Relaxed surfaces of BiI3 (R-3)

Miller indices refer to the conventional cell with roughly a = 7.5 Å, c = 20.9 Å. A slab's termination, or an adsorbate's site, needn't be the most stable one. Unless it was free, the lattice is the bulk crystal's, which may come from another functional.

A (0001) slab (4 Bi and 12 I atoms), relaxed in r2SCAN+rVV10:
16
Lattice="7.5492 0 0 -3.7746 6.5378 0 0 0 25.0255" pbc="T T F"
I -1.223 2.187 7.199
I 2.492 4.386 7.199
I -1.27 6.504 7.199
Bi 0 0 9.013
Bi 0 4.359 9.007
I 1.233 2.17 10.819
I -2.512 4.385 10.819
I 1.278 6.52 10.819
I 2.542 0.009 14.206
I 6.271 2.197 14.206
I 2.512 4.332 14.206
Bi 3.775 2.179 16.013
Bi 0 4.359 16.018
I 1.27 2.213 17.827
I -2.492 4.332 17.827
I 1.223 6.531 17.827

A (10-17) slab (8 Bi and 24 I atoms), relaxed in r2SCAN+rVV10:
32
Lattice="7.5492 0 0 -3.7746 16.7664 0 0 0 28.5833" pbc="T T F"
I 4.996 3.867 7.231
I 1.318 5.949 8.121
I 5.066 7.873 8.961
Bi 3.978 5.245 9.493
I 1.239 9.924 9.915
Bi 0.177 7.131 10.743
I -2.482 11.95 10.839
I 6.348 4.467 11.402
I 1.29 13.871 11.709
I 2.557 6.43 12.315
Bi 0.016 11.156 12.463
I -2.569 15.919 12.641
I -1.216 8.425 13.195
Bi 3.779 13.16 13.381
I 5.018 1.125 13.585
I 2.517 10.456 14.145
I 1.258 3.073 14.438
I -1.244 12.405 14.998
Bi -0.005 0.37 15.202
I 4.991 5.104 15.388
I 2.569 14.377 15.942
Bi 3.758 2.374 16.12
I 1.217 7.099 16.268
I -1.29 16.425 16.875
I 4.976 9.063 17.181
I 6.257 1.58 17.744
Bi 3.598 6.399 17.84
I 2.536 3.605 18.668
Bi -0.203 8.285 19.09
I 6.258 5.656 19.622
I 2.456 7.58 20.462
I -1.221 9.662 21.352

A (01-15) slab (8 Bi and 24 I atoms), relaxed in r2SCAN+rVV10:
32
Lattice="7.5492 0 0 3.7746 12.9279 0 0 0 29.2058" pbc="T T F"
I 6.313 6.386 7.22
I 2.541 4.579 8.34
Bi 3.975 7.559 8.938
I 5.024 10.206 9.074
I 6.341 2.721 9.539
Bi 7.706 5.472 9.81
I 8.848 8.334 10.242
I 2.522 0.885 10.741
I 5.049 6.539 11.428
I 10.034 12.001 11.863
Bi 7.56 1.851 12.245
I 8.796 4.666 12.589
I 6.304 10.169 13.09
Bi 3.789 0.025 13.425
I 5.069 2.833 13.796
I 2.509 8.303 14.275
I 1.266 1.021 14.931
I 6.255 6.491 15.41
Bi 7.534 9.3 15.78
I 8.795 12.083 16.116
I 2.528 4.658 16.617
Bi 3.763 7.473 16.961
I 5.065 10.252 17.343
I 6.275 2.785 17.778
I 8.801 8.439 18.465
I 2.476 0.99 18.964
Bi 3.618 3.853 19.396
I 4.983 6.604 19.667
I 10.074 12.046 20.132
Bi 7.348 1.766 20.268
I 8.783 4.745 20.866
I 5.01 2.938 21.985

A (10-14) slab (6 Bi and 18 I atoms), relaxed in r2SCAN+rVV10:
24
Lattice="7.5492 0 0 0 11.1529 0 0 0 26.7858" pbc="T T F"
I 1.26 10.297 7.211
I 5.003 0.831 8.503
I 2.556 6.305 8.604
Bi 3.582 8.954 8.813
I 1.192 2.583 9.898
Bi 7.395 10.957 9.873
I 6.268 8.062 10.031
I 5.042 4.27 11.32
I 2.487 9.726 11.389
I 6.303 0.28 12.715
Bi 7.543 3.126 12.699
I 1.261 5.927 12.69
I 2.514 1.982 14.096
Bi 3.781 4.782 14.087
I 5.021 7.629 14.071
I 1.288 9.336 15.397
I 6.282 3.639 15.465
I 5.056 11 16.755
I 2.583 5.326 16.888
Bi 3.929 8.105 16.913
Bi 0.192 10.107 17.973
I 1.218 1.604 18.182
I 6.32 7.078 18.283
I 2.515 8.764 19.575
